Relaxed point defects in Cu2ZnSiTe2S2 (C2)

Each is one defect in a periodic cell, named by the atoms that it adds and removes. Nearby atoms may have rearranged, and its site needn't be the most stable one. Unless it was free, the lattice is the bulk crystal's, which may come from another functional.

One Cu vacancy (Cu15S16Si8Te16Zn8), relaxed in r2SCAN:
63
Lattice="0 -11.2036 0 10.0016 0 5.0695 -4.8058 16.8054 10.0608" pbc="T T T"
Cu 2.358 -5.618 1.542
S 0.568 -4.224 1.929
S 0.53 1.358 1.906
Si -1.193 -5.375 2.509
Si 5.005 -2.605 2.568
S 3.24 -7.049 3.115
S 3.296 -1.451 3.082
Cu 1.486 -2.788 3.49
Cu 1.425 2.77 3.471
Te 5.796 -4.141 4.417
Te -0.427 -1.294 4.358
Te 5.775 1.508 4.4
Te -0.428 4.298 4.381
Zn 3.804 -5.761 5.036
Zn 3.816 -0.185 4.992
Zn -2.402 2.65 5.029
Zn -2.381 8.262 5.037
Zn 9.991 -8.585 5.082
Te 8.038 -6.902 5.712
Te 1.836 -4.105 5.683
Te 8.03 -1.301 5.719
Te 1.845 1.486 5.68
Cu 6.157 -2.813 6.595
Cu -0.037 -0.018 6.565
Cu 6.157 2.799 6.598
Cu -0.041 5.595 6.578
S 4.355 -1.441 6.978
S -1.831 1.369 6.97
S 4.349 4.165 6.983
S -1.84 6.97 6.966
Si 2.594 -2.59 7.564
Si 8.803 0.265 7.565
Si 2.581 3.018 7.564
Si -3.584 5.789 7.559
Si -3.59 11.421 7.555
S 0.822 9.746 8.147
S 7.04 -4.235 8.175
S 7.012 1.367 8.175
S 0.82 4.162 8.156
Cu 5.225 -0.018 8.554
Cu -1.033 2.832 8.558
Cu 5.23 5.599 8.555
Cu -0.934 8.325 8.613
Te 3.35 1.491 9.435
Te 3.335 7.084 9.439
Te -2.836 9.878 9.415
Te -2.803 4.418 9.502
Zn 1.312 5.485 10.112
Zn 1.382 11.039 10.077
Zn -4.744 13.925 10.057
Te 5.635 4.292 10.736
Te 5.636 9.898 10.748
Te -0.566 12.694 10.727
Te -0.706 7.019 10.814
Cu 3.76 2.787 11.63
Cu 3.759 8.383 11.623
S 1.957 4.147 12.014
S 1.964 9.765 12.006
Si 0.19 8.598 12.553
S 4.643 6.952 13.183
S 4.663 12.585 13.211
Cu 2.835 5.584 13.579
Cu 2.871 11.191 13.57

One Te vacancy (Cu16S16Si8Te15Zn8), relaxed in r2SCAN:
63
Lattice="0 -11.2036 0 10.0016 0 5.0695 -4.8058 16.8054 10.0608" pbc="T T T"
Zn 0.015 -2.956 0.038
Cu 2.362 -5.595 1.547
Cu 2.367 0.056 1.561
S 0.601 -4.195 1.926
S 0.534 1.389 1.937
Si -1.183 0.189 2.544
Si -1.065 -5.309 2.915
S 3.251 -7.037 3.104
S 3.286 -1.409 3.104
Cu 1.755 2.52 3.409
Cu 1.515 -2.792 3.483
Te 5.761 -4.11 4.427
Te -0.414 -1.324 4.398
Te 5.782 1.51 4.435
Zn 3.766 -0.107 5.046
Zn 9.937 -8.513 5.082
Zn 3.796 -5.77 5.063
Cu -0.608 5.954 5.16
Te 1.759 -4.196 5.634
Te 8.046 -1.282 5.713
Te 1.772 1.538 5.722
Te 8.132 -6.824 5.964
Cu 6.122 -2.745 6.569
Cu -0.047 -0.055 6.597
Cu 6.203 2.841 6.603
S -1.828 6.923 6.875
S 4.28 -1.452 6.953
S 4.369 4.16 6.991
S -1.832 1.317 7.07
Si 2.542 -2.653 7.535
Si -3.582 5.811 7.542
Si 2.594 3.04 7.598
Si -3.623 11.373 7.62
S 7.014 -4.145 8.116
S 0.877 4.196 8.097
S 7.043 1.351 8.166
S 0.828 9.734 8.165
Cu 5.223 -0.045 8.532
Cu 5.264 5.647 8.5
Cu -0.968 8.332 8.476
Cu -0.903 2.846 8.57
Te 3.374 1.473 9.429
Te -2.825 4.319 9.429
Te 3.36 7.098 9.437
Te -2.822 9.835 9.442
Zn 1.419 5.398 10.046
Zn 7.541 8.27 10.044
Zn 1.424 11.026 10.114
Zn 7.26 2.28 10.271
Te 5.707 4.314 10.682
Te -0.523 7.092 10.718
Te -0.54 12.694 10.722
Te 5.623 9.916 10.766
Cu 3.826 2.786 11.6
Cu 3.749 8.392 11.634
S 2 4.149 12.008
S 1.985 9.786 12.091
Si 0.225 8.612 12.605
Si 0.227 14.214 12.598
S 4.652 6.959 13.187
S 4.645 12.568 13.229
Cu 2.838 5.602 13.573
Cu 2.882 11.174 13.743
